Relaxed point defects in MgCd3Te4 (P-43m)

Each is one defect in a periodic cell, named by the atoms that it adds and removes. Nearby atoms may have rearranged, and its site needn't be the most stable one. Unless it was free, the lattice is the bulk crystal's, which may come from another functional.

One Te vacancy (Cd18Mg6Te23, charge -2), relaxed in r2SCAN+rVV10:
47
Lattice="6.4977 -6.4977 6.4977 6.4977 -6.4977 -6.4977 6.4977 12.9954 0" pbc="T T T"
Mg 6.44 -6.104 -6.168
Te 8.117 1.55 -4.869
Te 11.329 4.944 -4.881
Cd 6.541 -4.082 -4.195
Cd 9.822 -5.887 -3.858
Cd 13.009 -3.268 -3.225
Cd 9.751 -0.122 -3.195
Cd 6.467 3.19 -3.241
Cd 13.006 3.376 -3.206
Cd 9.726 6.588 -3.193
Te 8.182 -7.77 -1.88
Te 8.011 -1.903 -1.888
Te 4.899 -4.74 -1.674
Te 11.308 -11.31 -1.591
Te 11.45 -4.967 -1.595
Te 14.612 -1.568 -1.585
Te 11.395 1.623 -1.614
Te 8.091 4.878 -1.592
Te 4.916 1.581 -1.53
Te 1.508 -1.372 -1.402
Mg 6.608 -0.191 -0.166
Cd 9.665 -9.474 -0.141
Mg 6.473 -6.414 -0.113
Cd 9.72 -3.263 -0.108
Mg 13.01 -6.635 0.02
Cd 16.231 -3.262 0.03
Cd 3.28 -3.141 -0.002
Mg 6.483 6.497 0.032
Mg 12.995 0.056 0.064
Cd 9.73 3.205 0.064
Cd 3.188 2.562 0.696
Te 8.099 -4.887 1.605
Te 4.987 -1.584 1.64
Te 11.362 -1.63 1.604
Te 8.11 1.474 1.636
Te 14.601 1.763 1.605
Te 4.903 4.833 1.588
Te 11.404 4.94 1.587
Te 8.076 8.181 1.598
Te 11.357 -8.139 1.671
Cd 9.735 6.56 3.227
Cd 9.756 -6.479 3.29
Cd 6.566 -3.219 3.331
Cd 9.685 -0.169 3.403
Cd 13.026 3.39 3.354
Te 11.386 1.612 4.881
Te 8.258 -1.895 5.187

One Te vacancy (Cd18Mg6Te23, charge +1, atomic moments summing to 0.4 μB), relaxed in r2SCAN+rVV10:
47
Lattice="6.4977 -6.4977 6.4977 6.4977 -6.4977 -6.4977 6.4977 12.9954 0" pbc="T T T"
Te 11.362 4.852 -4.855
Cd 9.73 0.064 -3.302
Cd 6.509 3.217 -3.262
Cd 12.988 3.177 -3.25
Cd 9.648 6.467 -3.298
Cd 5.992 -2.767 -2.76
Cd 10.678 -7.389 -2.346
Te 14.488 4.932 -1.677
Te 11.399 -11.309 -1.616
Te 11.378 -4.706 -1.65
Te 1.659 -1.634 -1.647
Te 8.181 -1.56 -1.588
Te 14.636 -1.549 -1.585
Te 4.908 1.516 -1.638
Te 11.371 1.581 -1.603
Te 8.083 4.865 -1.599
Te 11.35 7.984 -1.627
Cd 3.656 3.649 -0.449
Mg 12.916 -6.409 -0.085
Cd 16.09 3.258 -0.06
Cd 16.206 -3.264 -0.004
Mg 6.582 0.032 0.034
Mg 12.952 -0.032 0.001
Cd 9.788 3.279 -0.015
Mg 6.512 6.512 -0.006
Mg 12.995 6.478 0.027
Cd 9.739 9.658 -0.015
Cd 9.763 -3.225 0.064
Te 11.361 -8.121 1.496
Te 4.849 -1.574 1.453
Te 8.09 -4.883 1.577
Te 14.562 -4.905 1.569
Te 14.555 1.589 1.583
Te 8.15 1.652 1.609
Te 4.922 4.922 1.634
Te 11.389 4.902 1.636
Te 8.103 8.087 1.609
Te 11.384 -1.594 1.671
Cd 9.729 -6.498 3.146
Cd 6.459 -3.208 3.114
Cd 12.984 3.221 3.233
Cd 6.6 3.297 3.243
Cd 9.737 0.037 3.267
Cd 9.763 6.532 3.252
Te 8.032 -1.591 4.856
Te 11.39 1.619 4.915
Mg 12.645 6.141 6.137

One Te vacancy (Cd18Mg6Te23, charge -3, atomic moments summing to 0.4 μB), relaxed in r2SCAN+rVV10:
47
Lattice="6.4977 -6.4977 6.4977 6.4977 -6.4977 -6.4977 6.4977 12.9954 0" pbc="T T T"
Mg 6.648 -6.217 -6.029
Te 11.351 4.897 -4.875
Cd 6.659 -3.952 -4.34
Cd 9.455 -6.068 -4.078
Cd 12.948 -3.275 -3.228
Cd 9.741 -0.096 -3.195
Cd 6.427 3.161 -3.195
Cd 13.024 3.335 -3.194
Cd 9.778 6.568 -3.189
Te 8.196 -7.89 -1.788
Te 8.007 -1.841 -1.85
Te 11.316 -5.012 -1.737
Te 4.991 -4.754 -1.728
Te 14.607 -1.592 -1.598
Te 11.394 1.617 -1.586
Te 8.089 4.897 -1.601
Te 11.43 -11.389 -1.494
Te 1.564 -1.44 -1.411
Te 4.84 1.654 -1.439
Mg 6.562 -0.153 -0.151
Cd 9.735 -9.553 -0.083
Mg 12.938 -6.55 -0.056
Mg 6.507 -6.427 -0.097
Cd 9.743 -3.271 -0.139
Cd 16.225 -3.28 0.037
Cd 3.374 -3.198 -0.022
Mg 6.502 6.524 0.044
Mg 13.012 0.029 0.065
Cd 9.734 3.25 0.054
Cd 2.931 2.74 0.795
Te 8.12 -4.877 1.613
Te 14.573 -4.941 1.626
Te 11.369 -1.64 1.599
Te 8.091 1.536 1.6
Te 14.619 1.714 1.622
Te 4.903 4.884 1.588
Te 11.419 4.946 1.605
Te 8.133 8.17 1.611
Te 11.372 -8.073 1.671
Te 4.992 -1.601 1.653
Cd 9.78 -6.444 3.318
Cd 6.562 -3.225 3.335
Cd 9.661 -0.119 3.331
Cd 9.788 6.581 3.292
Cd 13.05 3.375 3.35
Te 11.389 1.61 4.869
Te 8.227 -1.776 5.123

One interstitial Te atom (Cd18Mg6Te25, charge -2), loosely relaxed in r2SCAN+rVV10:
49
Lattice="6.4977 -6.4977 6.4977 6.4977 -6.4977 -6.4977 6.4977 12.9954 0" pbc="T T T"
Te 11.349 -1.618 -4.865
Te 11.586 4.913 -4.939
Te 7.386 -4.555 -4.142
Cd 9.656 -6.401 -3.406
Cd 9.938 6.523 -3.282
Cd 12.967 -3.256 -3.231
Cd 9.679 0.004 -3.242
Cd 13.005 3.221 -3.202
Cd 5.939 -2.752 -2.725
Te 5.305 1.91 -2.071
Te 14.695 -1.653 -1.65
Te 8.186 4.912 -1.731
Te 8.195 -8.154 -1.641
Te 11.331 -4.886 -1.633
Te 11.342 1.621 -1.607
Te 8.006 -1.367 -1.41
Te 11.194 8.105 -1.332
Cd 9.925 -9.787 -0.07
Mg 6.544 -6.54 -0.061
Mg 13.018 -6.48 -0.083
Cd 9.655 -3.23 -0.054
Cd 16.54 -3.205 -0.149
Mg 13.071 0.023 -0.147
Mg 6.507 6.392 -0.06
Mg 6.109 0.136 0.023
Cd 9.629 3.208 0
Mg 0.49 0.092 0.228
Te 3.332 0.611 0.3
Cd 9.642 9.83 0.276
Cd 2.726 3.293 0.601
Te 14.851 -4.909 1.323
Te 11.394 -1.507 1.409
Te 11.307 -7.95 1.541
Te 14.75 1.511 1.475
Te 11.425 4.8 1.527
Te 8.185 -5.008 1.567
Te 8.001 1.562 1.62
Te 8.042 7.969 1.694
Te 5.114 -1.931 1.88
Cd 13.296 -3.093 2.761
Cd 13.113 3.127 3.082
Cd 9.714 -0.082 3.195
Cd 9.896 6.452 3.236
Cd 9.868 -6.356 3.418
Cd 6.672 -3.559 3.416
Te 11.492 1.504 4.741
Te 14.598 4.734 4.779
Te 8.167 -1.692 4.952
Te 11.554 7.855 5.055

One interstitial Te atom (Cd18Mg6Te25, charge -1, atomic moments summing to 0.6 μB), loosely relaxed in r2SCAN+rVV10:
49
Lattice="6.4977 -6.4977 6.4977 6.4977 -6.4977 -6.4977 6.4977 12.9954 0" pbc="T T T"
Te 11.627 5.027 -4.946
Te 11.392 -1.524 -4.743
Te 7.897 -4.723 -4.392
Cd 9.892 6.492 -3.267
Cd 9.749 -6.489 -3.173
Cd 12.962 -3.28 -3.165
Cd 9.62 0.064 -3.162
Cd 12.964 3.288 -3.193
Cd 6.275 -3.057 -2.864
Te 5.816 1.114 -2.78
Te 14.63 -1.628 -1.595
Te 11.348 1.649 -1.569
Te 11.424 -4.934 -1.476
Te 14.648 4.823 -1.53
Te 8.177 5.005 -1.549
Te 8.127 -1.563 -1.373
Te 11.311 8.051 -1.4
Te 3.469 1.047 -0.597
Cd 16.565 -3.092 -0.126
Mg 12.955 -0.026 -0.059
Mg 6.176 0.124 -0.117
Cd 16.311 3.038 -0.091
Mg 0.501 0.101 0.025
Cd 9.759 -3.309 0.061
Cd 9.663 3.215 0.053
Mg 13.034 6.438 0.062
Mg 6.473 6.519 0.053
Cd 9.666 9.74 0.149
Mg 12.952 -6.381 0.367
Cd 2.939 3.557 0.38
Te 14.909 -4.686 1.456
Te 14.656 1.443 1.534
Te 11.292 -8.304 1.575
Te 11.305 -1.5 1.604
Te 7.925 1.592 1.564
Te 11.392 4.806 1.615
Te 8.068 -4.889 1.667
Te 4.9 -1.67 1.732
Te 8.064 8.058 1.738
Cd 13.221 -2.899 3.054
Cd 12.983 3.023 3.117
Cd 9.642 -6.614 3.215
Cd 9.547 -0.005 3.264
Cd 9.806 6.441 3.27
Cd 6.488 -3.271 3.378
Te 11.383 1.488 4.809
Te 14.505 4.592 4.816
Te 11.546 7.906 4.94
Te 7.93 -1.476 5.035

Te in place of one Mg atom (Cd18Mg5Te25, charge +3, atomic moments summing to 0.6 μB), relaxed in r2SCAN+rVV10:
48
Lattice="6.4977 -6.4977 6.4977 6.4977 -6.4977 -6.4977 6.4977 12.9954 0" pbc="T T T"
Te 8.193 -4.809 -4.825
Te 11.3 4.812 -4.828
Cd 9.745 -0.002 -3.275
Cd 9.84 -6.581 -3.188
Cd 6.424 -3.162 -3.187
Cd 13.071 3.164 -3.189
Cd 9.651 6.577 -3.187
Te 8.099 -8.1 -1.619
Te 4.889 -4.889 -1.622
Te 11.371 -4.86 -1.619
Te 8.138 -1.619 -1.624
Te 14.543 -1.596 -1.584
Te 4.946 1.6 -1.586
Te 11.352 1.623 -1.631
Te 8.118 4.861 -1.615
Cd 16.148 -3.336 -0.123
Cd 3.344 3.335 -0.118
Te 12.986 -12.987 -0.006
Mg 6.494 -6.493 0.001
Mg 12.986 -6.434 0
Cd 9.767 -3.225 0.01
Mg 6.555 -0.015 0.002
Mg 12.936 0.024 -0.001
Cd 9.724 3.223 0.009
Mg 6.504 6.436 0.002
Cd 9.677 -9.668 0.1
Cd 9.81 9.674 0.097
Te 11.387 -8.073 1.61
Te 8.106 -4.894 1.575
Te 14.601 -4.87 1.628
Te 4.921 -1.626 1.609
Te 11.38 -1.595 1.614
Te 8.114 1.595 1.619
Te 14.573 1.625 1.61
Te 4.893 4.87 1.63
Te 11.388 4.893 1.573
Te 8.106 8.074 1.609
Cd 9.824 -6.356 3.199
Cd 6.646 -3.181 3.199
Cd 12.986 -3.225 3.23
Cd 9.746 -0.005 3.24
Cd 6.509 3.224 3.232
Cd 12.848 3.18 3.199
Cd 9.664 6.347 3.193
Te 8.174 -8.17 4.814
Te 11.306 8.175 4.808
Te 8.092 -1.563 4.924
Te 11.4 1.562 4.921

Te in place of one Mg atom (Cd18Mg5Te25, charge +1, atomic moments summing to 0.6 μB), relaxed in r2SCAN+rVV10:
48
Lattice="6.4977 -6.4977 6.4977 6.4977 -6.4977 -6.4977 6.4977 12.9954 0" pbc="T T T"
Te 8.31 -4.721 -4.738
Te 11.248 4.658 -4.734
Cd 9.846 -6.581 -3.194
Cd 6.482 -3.174 -3.186
Cd 9.745 -0.017 -3.242
Cd 13.102 3.122 -3.184
Cd 9.683 6.48 -3.193
Te 8.071 -8.072 -1.617
Te 11.413 -4.878 -1.605
Te 8.112 -1.575 -1.562
Te 14.599 -1.611 -1.606
Te 4.901 1.587 -1.645
Te 11.388 1.576 -1.596
Te 8.071 4.86 -1.573
Te 11.378 8.103 -1.641
Cd 16.191 -3.357 -0.105
Cd 3.339 3.32 -0.117
Cd 9.701 -9.698 0.003
Mg 12.991 -6.484 0.01
Cd 9.765 -3.243 -0.012
Mg 6.501 0.044 0.007
Mg 12.991 -0.015 0.009
Cd 9.75 3.23 -0.01
Mg 6.476 6.479 0.013
Mg 12.965 6.526 -0.004
Cd 9.734 9.753 -0.044
Te 12.621 -12.623 0.361
Te 11.393 -8.118 1.593
Te 8.141 -4.918 1.569
Te 14.607 -4.915 1.617
Te 4.898 -1.614 1.557
Te 11.401 -1.623 1.605
Te 8.121 1.607 1.612
Te 14.634 1.581 1.585
Te 11.432 4.843 1.575
Te 4.894 4.885 1.627
Te 8.132 8.076 1.563
Cd 6.625 -3.178 3.128
Cd 9.74 -6.526 3.245
Cd 13.005 -3.258 3.233
Cd 9.765 -0.009 3.223
Cd 6.516 3.238 3.235
Cd 13.035 3.221 3.237
Cd 9.713 6.369 3.15
Te 4.748 -4.724 4.648
Te 8.099 -1.577 4.884
Te 11.422 1.577 4.86
Te 14.574 4.905 4.891

Mg in place of one Te atom (Cd18Mg7Te23, charge +2), relaxed in r2SCAN+rVV10:
48
Lattice="6.4977 -6.4977 6.4977 6.4977 -6.4977 -6.4977 6.4977 12.9954 0" pbc="T T T"
Te 11.392 4.923 -4.853
Te 11.411 -1.608 -4.841
Cd 7.198 -3.668 -3.362
Mg 6.511 -6.459 -3.268
Cd 9.36 -5.872 -3.342
Cd 6.54 3.263 -3.273
Cd 9.718 -0.003 -3.239
Cd 13.081 3.147 -3.192
Cd 9.612 6.618 -3.172
Te 4.942 1.551 -1.666
Te 8.141 -8.037 -1.574
Te 11.364 -4.891 -1.607
Te 4.945 -4.831 -1.577
Te 8.109 -1.646 -1.611
Te 14.586 -1.579 -1.627
Te 11.377 1.605 -1.62
Te 8.104 4.893 -1.586
Cd 3.613 3.603 -0.414
Cd 16.1 -3.373 -0.134
Mg 12.919 -6.549 0.038
Cd 9.819 -3.184 0.018
Mg 6.458 -0.067 0.022
Mg 12.969 -0.005 -0.009
Cd 9.763 3.254 -0.004
Mg 6.507 6.499 0.026
Cd 9.91 -9.722 0.142
Cd 3.271 -3.069 0.144
Mg 12.969 6.498 0.141
Te 8.098 1.596 1.545
Te 14.602 1.643 1.537
Te 8.147 -4.851 1.6
Te 14.582 -4.922 1.597
Te 8.146 8.129 1.561
Te 11.414 -1.566 1.657
Te 11.367 4.864 1.661
Te 11.66 -8.309 1.768
Te 4.71 -1.334 1.767
Cd 9.86 -6.534 3.104
Cd 6.48 -3.137 3.116
Cd 9.738 0.068 3.224
Cd 6.535 3.181 3.248
Cd 13.018 3.226 3.236
Cd 9.727 6.512 3.233
Te 8.207 -8.112 4.806
Te 4.869 -4.776 4.794
Te 8.056 -1.553 4.848
Te 11.425 1.613 4.903
Mg 12.683 6.203 6.035

Mg in place of one Te atom (Cd18Mg7Te23, charge +4), relaxed in r2SCAN+rVV10:
48
Lattice="6.4977 -6.4977 6.4977 6.4977 -6.4977 -6.4977 6.4977 12.9954 0" pbc="T T T"
Te 11.336 4.863 -4.859
Cd 9.693 0.259 -3.327
Cd 12.942 3.173 -3.322
Cd 9.601 6.446 -3.322
Mg 10.01 -3.006 -3
Cd 10.085 -7.061 -2.931
Cd 5.913 -2.928 -2.922
Te 11.385 -4.896 -1.652
Te 8.101 -1.641 -1.661
Te 4.892 1.471 -1.73
Te 14.614 -1.603 -1.618
Te 11.38 1.589 -1.618
Te 17.816 1.643 -1.649
Te 8.05 4.828 -1.628
Te 14.484 4.819 -1.628
Te 11.268 7.979 -1.625
Cd 3.598 3.579 -0.573
Mg 12.942 -0.063 -0.057
Cd 9.785 3.296 -0.068
Mg 6.563 6.561 -0.128
Cd 16.266 -3.242 -0.048
Cd 16.072 3.117 -0.022
Mg 12.918 6.441 -0.032
Cd 9.609 9.6 -0.009
Mg 13.063 -6.604 0.073
Mg 6.431 0.069 0.068
Cd 9.696 -3.31 0.236
Te 11.262 -8.133 1.466
Te 14.54 -4.839 1.497
Te 4.877 -1.717 1.46
Te 8.19 1.557 1.488
Te 8.007 -4.99 1.569
Te 11.377 -1.63 1.605
Te 14.485 1.526 1.573
Te 4.867 4.848 1.605
Te 11.374 4.861 1.598
Te 8.043 8.018 1.629
Cd 9.635 -6.564 3.175
Cd 6.452 -3.339 3.165
Cd 12.985 -3.273 3.21
Cd 9.753 0.003 3.211
Cd 6.793 3.192 3.178
Cd 12.946 3.187 3.201
Cd 9.747 6.462 3.202
Te 7.998 -1.605 4.767
Te 14.6 4.801 4.845
Te 11.345 1.575 4.873
Mg 12.592 6.11 6.098

Mg in place of one Te atom (Cd18Mg7Te23, charge -2), relaxed in r2SCAN+rVV10:
48
Lattice="6.4977 -6.4977 6.4977 6.4977 -6.4977 -6.4977 6.4977 12.9954 0" pbc="T T T"
Mg 6.888 -6.107 -6.123
Te 11.465 4.971 -4.9
Cd 7.032 -3.522 -4.619
Cd 9.473 -6.009 -4.536
Cd 9.695 -0.116 -3.253
Mg 6.879 -6.062 -3.194
Cd 12.922 -3.282 -3.215
Cd 12.971 3.266 -3.156
Cd 9.754 6.483 -3.178
Te 11.179 -5.034 -1.889
Te 7.965 -1.869 -1.913
Te 14.584 -1.608 -1.563
Te 11.323 1.574 -1.596
Te 8.063 4.872 -1.604
Te 11.514 -11.367 -1.466
Te 1.624 -1.467 -1.461
Te 4.909 1.68 -1.525
Te 14.549 4.936 -1.501
Te 11.405 8.059 -1.496
Mg 12.869 -6.433 -0.167
Cd 9.724 -3.288 -0.21
Mg 6.576 -0.155 -0.199
Mg 12.982 0.027 0.047
Cd 9.7 3.228 0.035
Cd 9.833 -9.674 0.085
Cd 16.255 -3.25 0.052
Cd 3.328 -3.133 0.1
Mg 6.544 6.533 0.064
Mg 12.914 6.428 0.214
Cd 3.019 2.949 0.422
Te 11.332 -1.644 1.535
Te 11.397 -7.977 1.638
Te 8.12 -4.852 1.62
Te 14.568 -4.926 1.569
Te 5.052 -1.586 1.64
Te 8.044 1.555 1.566
Te 4.936 4.905 1.581
Te 14.623 1.648 1.661
Te 8.156 8.165 1.682
Te 11.311 4.817 1.769
Cd 12.948 -3.289 3.206
Cd 9.712 -0.011 3.223
Cd 9.779 -6.399 3.306
Cd 6.612 -3.188 3.348
Cd 13.069 3.298 3.397
Cd 9.785 6.57 3.397
Te 11.404 1.597 4.917
Te 8.226 -1.583 5.001

Mg in place of one Te atom (Cd18Mg7Te23, charge -4), relaxed in r2SCAN+rVV10:
48
Lattice="6.4977 -6.4977 6.4977 6.4977 -6.4977 -6.4977 6.4977 12.9954 0" pbc="T T T"
Mg 7.001 -3.827 -5.805
Te 11.481 -1.546 -4.817
Te 11.362 4.799 -4.835
Cd 8.643 -5.987 -4.568
Cd 9.739 -0.056 -3.168
Cd 6.549 3.164 -3.223
Cd 9.862 6.541 -3.156
Cd 12.924 -3.263 -3.065
Cd 13.088 3.338 -3.087
Cd 7.537 -3.975 -2.995
Te 8.292 -7.996 -1.65
Te 11.262 -5.008 -1.685
Te 14.679 -1.607 -1.579
Te 4.892 1.625 -1.612
Te 8.128 4.897 -1.587
Te 4.962 -4.852 -1.515
Te 11.421 1.605 -1.54
Te 8.125 -1.53 -1.403
Mg 12.905 -6.553 -0.087
Cd 9.818 -9.69 -0.042
Mg 6.585 -6.547 -0.021
Cd 9.853 -3.295 0.012
Cd 16.262 -3.335 0.042
Mg 13.042 -0.04 0.033
Mg 6.497 6.526 0.011
Cd 3.382 -3.159 0.076
Mg 6.358 -0.014 0.092
Cd 9.748 3.24 0.056
Mg 6.673 12.807 0.097
Cd 3.296 2.751 0.664
Te 14.595 -5.001 1.589
Te 8.098 -4.859 1.64
Te 14.702 1.546 1.579
Te 8.023 1.671 1.633
Te 11.417 4.875 1.627
Te 8.049 8.202 1.577
Te 11.593 -8.293 1.688
Te 11.446 -1.6 1.673
Te 4.67 -1.379 1.814
Cd 9.867 -6.522 3.105
Cd 6.44 -3.107 3.178
Cd 9.6 -0.05 3.23
Cd 13.063 3.178 3.201
Cd 9.738 6.604 3.193
Te 8.19 -8.191 4.779
Te 11.379 1.566 4.823
Te 11.48 8.003 4.911
Te 8.184 -1.698 4.987

Mg in place of one Te atom (Cd18Mg7Te23, charge +3, atomic moments summing to 0.3 μB), relaxed in r2SCAN+rVV10:
48
Lattice="6.4977 -6.4977 6.4977 6.4977 -6.4977 -6.4977 6.4977 12.9954 0" pbc="T T T"
Te 11.337 4.856 -4.855
Te 11.377 -1.643 -4.831
Mg 9.583 -3.477 -3.474
Cd 9.736 0.187 -3.307
Cd 12.982 3.194 -3.302
Cd 9.621 6.466 -3.31
Cd 9.938 -6.773 -3.112
Cd 6.089 -3.002 -3.016
Te 11.401 -4.832 -1.653
Te 8.185 -1.661 -1.682
Te 4.872 1.496 -1.668
Te 17.827 1.646 -1.654
Te 14.536 4.88 -1.656
Te 14.627 -1.604 -1.614
Te 11.393 1.608 -1.615
Te 8.07 4.847 -1.611
Te 11.314 8.007 -1.638
Cd 3.435 3.396 -0.283
Mg 6.507 6.507 -0.08
Mg 13.016 -6.55 0.014
Cd 16.232 -3.268 -0.015
Mg 12.953 -0.053 -0.049
Mg 6.485 -0.002 -0.001
Cd 16.113 3.176 -0.034
Cd 9.766 3.266 -0.033
Mg 12.946 6.455 -0.022
Cd 9.668 9.642 -0.012
Cd 9.75 -3.281 0.154
Te 11.297 -8.119 1.493
Te 4.883 -1.672 1.499
Te 8.156 1.538 1.526
Te 8.044 -4.939 1.561
Te 14.532 -4.873 1.554
Te 11.39 -1.617 1.624
Te 14.513 1.561 1.564
Te 11.381 4.866 1.599
Te 8.056 8.042 1.595
Cd 9.659 -6.534 3.185
Cd 6.474 -3.3 3.185
Cd 9.743 -0.021 3.248
Cd 6.724 3.218 3.194
Cd 12.948 3.188 3.219
Cd 9.738 6.475 3.198
Cd 12.971 -3.265 3.257
Te 8.038 -1.641 4.846
Te 14.608 4.82 4.85
Te 11.346 1.579 4.892
Mg 12.621 6.142 6.136

Mg in place of one Te atom (Cd18Mg7Te23, charge +1, atomic moments summing to 0.5 μB), relaxed in r2SCAN+rVV10:
48
Lattice="6.4977 -6.4977 6.4977 6.4977 -6.4977 -6.4977 6.4977 12.9954 0" pbc="T T T"
Mg 6.784 -6.245 -6.29
Te 11.466 4.982 -4.875
Te 11.486 -1.553 -4.804
Cd 9.423 -6.262 -3.925
Cd 6.609 -3.491 -3.748
Mg 6.651 -6.3 -3.27
Cd 13.011 -3.344 -3.191
Cd 9.67 -0.036 -3.231
Cd 12.984 3.2 -3.166
Cd 9.663 6.513 -3.202
Te 11.209 -5.019 -1.843
Te 8.011 -1.786 -1.803
Te 8.114 -8.046 -1.589
Te 14.585 -1.596 -1.578
Te 4.943 1.543 -1.612
Te 11.339 1.571 -1.592
Te 8.069 4.865 -1.595
Te 11.502 -11.384 -1.503
Te 1.607 -1.516 -1.523
Te 11.383 8.101 -1.541
Cd 3.669 3.618 -0.321
Cd 9.776 -3.27 -0.159
Mg 12.899 -6.401 -0.093
Cd 16.223 -3.277 -0.052
Mg 6.603 -0.111 -0.066
Mg 12.979 0.013 0.043
Cd 9.741 3.249 0.017
Cd 9.822 -9.752 0.054
Cd 3.246 -3.132 0.093
Mg 6.586 6.544 0.064
Mg 12.974 6.467 0.153
Te 11.394 -8.028 1.59
Te 14.597 -4.898 1.567
Te 8.138 -4.842 1.583
Te 4.958 -1.564 1.628
Te 11.354 -1.645 1.57
Te 8.109 1.574 1.586
Te 14.593 1.662 1.627
Te 11.354 4.863 1.689
Te 8.176 8.148 1.685
Cd 9.709 -6.477 3.235
Cd 6.519 -3.263 3.246
Cd 12.991 -3.263 3.199
Cd 9.767 0.006 3.233
Cd 13.011 3.293 3.331
Cd 9.798 6.517 3.355
Te 8.085 -1.58 4.911
Te 11.432 1.589 4.929

Mg in place of one Te atom (Cd18Mg7Te23, charge -3, atomic moments summing to 0.4 μB), relaxed in r2SCAN+rVV10:
48
Lattice="6.4977 -6.4977 6.4977 6.4977 -6.4977 -6.4977 6.4977 12.9954 0" pbc="T T T"
Mg 7.078 -5.95 -6.186
Te 11.527 5.025 -4.95
Cd 9.47 -5.836 -4.426
Cd 7.161 -3.552 -4.429
Mg 6.98 -6.064 -3.154
Cd 12.899 -3.244 -3.195
Cd 9.699 -0.138 -3.245
Cd 12.93 3.273 -3.189
Cd 9.794 6.457 -3.196
Te 11.226 -4.998 -1.794
Te 7.963 -1.769 -1.782
Te 14.596 -1.616 -1.564
Te 11.323 1.561 -1.597
Te 4.892 1.668 -1.571
Te 8.068 4.871 -1.616
Te 11.51 -11.412 -1.513
Te 1.602 -1.503 -1.525
Te 11.397 8.044 -1.489
Te 14.494 4.862 -1.442
Cd 9.714 -3.266 -0.167
Mg 12.884 -6.46 -0.117
Mg 6.526 -0.09 -0.113
Mg 12.994 0.01 0.032
Cd 9.699 3.228 0.023
Cd 9.876 -9.718 0.05
Cd 16.298 -3.23 0.086
Cd 3.305 -3.121 0.06
Mg 6.5 6.505 0.054
Mg 12.886 6.419 0.231
Cd 2.893 2.895 0.282
Te 4.879 4.857 1.544
Te 8.115 -4.873 1.62
Te 14.598 -4.943 1.568
Te 11.357 -1.633 1.56
Te 8.035 1.596 1.597
Te 14.65 1.602 1.632
Te 8.101 8.174 1.631
Te 11.439 -8.064 1.653
Te 4.958 -1.553 1.664
Te 11.278 4.806 1.778
Cd 12.972 -3.316 3.202
Cd 9.713 -0.002 3.22
Cd 9.793 -6.466 3.259
Cd 6.544 -3.197 3.287
Cd 13.092 3.262 3.339
Cd 9.73 6.607 3.362
Te 8.173 -1.576 4.938
Te 11.403 1.598 4.897

Cd in place of one Te atom (Cd19Mg6Te23, charge +2), relaxed in r2SCAN+rVV10:
48
Lattice="6.4977 -6.4977 6.4977 6.4977 -6.4977 -6.4977 6.4977 12.9954 0" pbc="T T T"
Te 11.36 4.878 -4.875
Te 11.428 -1.58 -4.836
Cd 7.229 -5.777 -3.898
Cd 9.736 0.041 -3.265
Cd 12.965 3.173 -3.279
Cd 9.649 6.482 -3.277
Cd 6.277 -3.041 -3.053
Cd 9.991 -6.736 -3.029
Te 11.385 -11.337 -1.617
Te 11.405 -4.85 -1.609
Te 8.144 -1.61 -1.61
Te 14.592 -1.595 -1.597
Te 4.917 1.545 -1.635
Te 11.376 1.597 -1.604
Te 8.079 4.882 -1.596
Te 14.534 4.863 -1.593
Te 11.334 8.05 -1.588
Cd 3.626 3.619 -0.376
Mg 13.01 -6.457 0.015
Cd 16.21 -3.278 -0.046
Cd 9.765 -3.237 0.027
Mg 6.557 0.021 0.013
Mg 12.964 -0.016 -0.002
Cd 16.213 3.195 0.037
Cd 9.763 3.273 -0.024
Mg 6.525 6.515 0.019
Cd 9.69 9.752 0.034
Mg 12.972 6.494 0.063
Te 11.371 -8.101 1.551
Te 8.113 -4.89 1.577
Te 14.602 -4.883 1.606
Te 4.913 -1.616 1.554
Te 11.383 -1.608 1.628
Te 8.143 1.621 1.587
Te 14.547 1.61 1.606
Te 11.38 4.886 1.627
Te 8.13 8.088 1.632
Cd 9.727 -6.488 3.208
Cd 6.522 -3.272 3.205
Cd 13.008 -3.248 3.233
Cd 9.757 0.031 3.24
Cd 6.57 3.232 3.229
Cd 12.963 3.244 3.267
Cd 9.757 6.475 3.275
Te 8.129 -8.1 4.874
Te 8.053 -1.581 4.862
Te 11.399 1.594 4.916
Mg 12.838 6.357 6.326

Cd in place of one Te atom (Cd19Mg6Te23, charge +4), relaxed in r2SCAN+rVV10:
48
Lattice="6.4977 -6.4977 6.4977 6.4977 -6.4977 -6.4977 6.4977 12.9954 0" pbc="T T T"
Te 11.3 4.798 -4.927
Te 11.431 -1.57 -4.84
Te 8.127 1.662 -4.836
Cd 9.786 0.067 -3.285
Cd 13.027 3.007 -3.28
Cd 9.479 6.506 -3.296
Cd 12.761 6.274 -3.105
Cd 10.291 -6.833 -2.878
Cd 6.133 -2.725 -2.88
Te 8.147 -8.131 -1.607
Te 11.499 -4.772 -1.583
Te 8.207 -1.535 -1.587
Te 14.636 -1.524 -1.649
Te 4.942 1.572 -1.628
Te 11.377 1.617 -1.583
Te 8.095 4.873 -1.573
Te 11.326 8.134 -1.606
Cd 3.64 3.638 -0.387
Cd 16.02 -3.471 -0.273
Mg 12.946 -0.052 -0.05
Mg 13.091 -6.39 0.02
Cd 9.809 -3.201 0.012
Mg 6.636 0.119 0.002
Cd 9.791 3.297 -0.001
Mg 6.484 6.486 -0.019
Mg 6.541 -6.438 0.121
Cd 3.068 -3.045 0.197
Cd 16.41 3.051 0.185
Te 11.376 -8.005 1.51
Te 5.012 -1.585 1.512
Te 14.512 1.616 1.52
Te 8.147 8.044 1.545
Te 8.164 -4.825 1.559
Te 11.406 -1.587 1.623
Te 8.197 1.667 1.608
Te 11.43 4.92 1.592
Cd 9.763 -6.383 3.187
Cd 6.63 -3.203 3.189
Cd 12.991 -3.205 3.245
Cd 9.788 0.041 3.218
Cd 6.611 3.286 3.191
Cd 12.998 3.257 3.202
Cd 9.794 6.511 3.201
Te 8.19 -8.1 4.778
Te 4.915 -4.783 4.782
Te 8.093 -1.525 4.869
Te 11.456 1.617 4.861
Mg 12.54 6.05 5.945
